Relaxed surfaces of PaPdSbGa4 (P4/mmm)

Miller indices refer to the conventional cell with roughly a = 4.4 Å, c = 7.0 Å. A slab's termination, or an adsorbate's site, needn't be the most stable one. Unless it was free, the lattice is the bulk crystal's, which may come from another functional.

A (001) slab with CO added as an adsorbate (1 C, 16 Ga, 1 O, 4 Pa, 4 Pd and 4 Sb atoms), relaxed in RPBE with the first 20 atoms held:
30
Lattice="6.3217 0 0 0 6.3217 0 0 0 27.6975" pbc="T T F"
Ga 2.203 0.955 6.654
Ga 5.364 2.206 6.654
Ga 0.948 4.112 6.658
Ga 4.109 5.371 6.658
Pd 3.158 3.162 7.891
Pd 6.319 6.321 7.891
Ga 4.663 1.504 9.259
Ga 1.502 1.657 9.259
Ga 4.818 4.663 9.26
Ga 1.657 4.82 9.26
Pa 0 0 11.497
Sb 3.161 0 11.497
Sb 0 3.161 11.497
Pa 3.161 3.161 11.497
Ga 1.58 1.58 13.7
Ga 4.741 1.58 13.7
Ga 1.58 4.741 13.7
Ga 4.741 4.741 13.7
Pd 0 0 15.097
Pd 3.161 3.161 15.097
Ga 1.59 4.742 16.386
Ga 1.599 1.564 16.515
Ga 4.75 1.575 16.545
Ga 4.762 4.726 16.515
Pa 2.935 3.398 18.627
Pa 0.266 6.069 18.645
Sb 3.442 0.201 18.882
Sb 6.132 2.895 18.873
C 1.705 4.646 20.035
O 0.924 5.421 20.72

A (001) slab (16 Ga, 4 Pa, 4 Pd and 4 Sb atoms), relaxed in RPBE with the first 20 atoms held:
28
Lattice="6.3217 0 0 0 6.3217 0 0 0 27.6975" pbc="T T F"
Ga 2.203 0.955 6.654
Ga 5.364 2.206 6.654
Ga 0.948 4.112 6.658
Ga 4.109 5.371 6.658
Pd 3.158 3.162 7.891
Pd 6.319 6.321 7.891
Ga 4.663 1.504 9.259
Ga 1.502 1.657 9.259
Ga 4.818 4.663 9.26
Ga 1.657 4.82 9.26
Pa 0 0 11.497
Sb 3.161 0 11.497
Sb 0 3.161 11.497
Pa 3.161 3.161 11.497
Ga 1.58 1.58 13.7
Ga 4.741 1.58 13.7
Ga 1.58 4.741 13.7
Ga 4.741 4.741 13.7
Pd 0 0 15.097
Pd 3.161 3.161 15.097
Ga 1.588 1.574 16.498
Ga 4.747 1.582 16.502
Ga 1.581 4.738 16.495
Ga 4.743 4.741 16.498
Pa 3.164 3.161 18.485
Pa 0.01 6.315 18.485
Sb 0.006 3.154 19.098
Sb 3.171 6.319 19.1
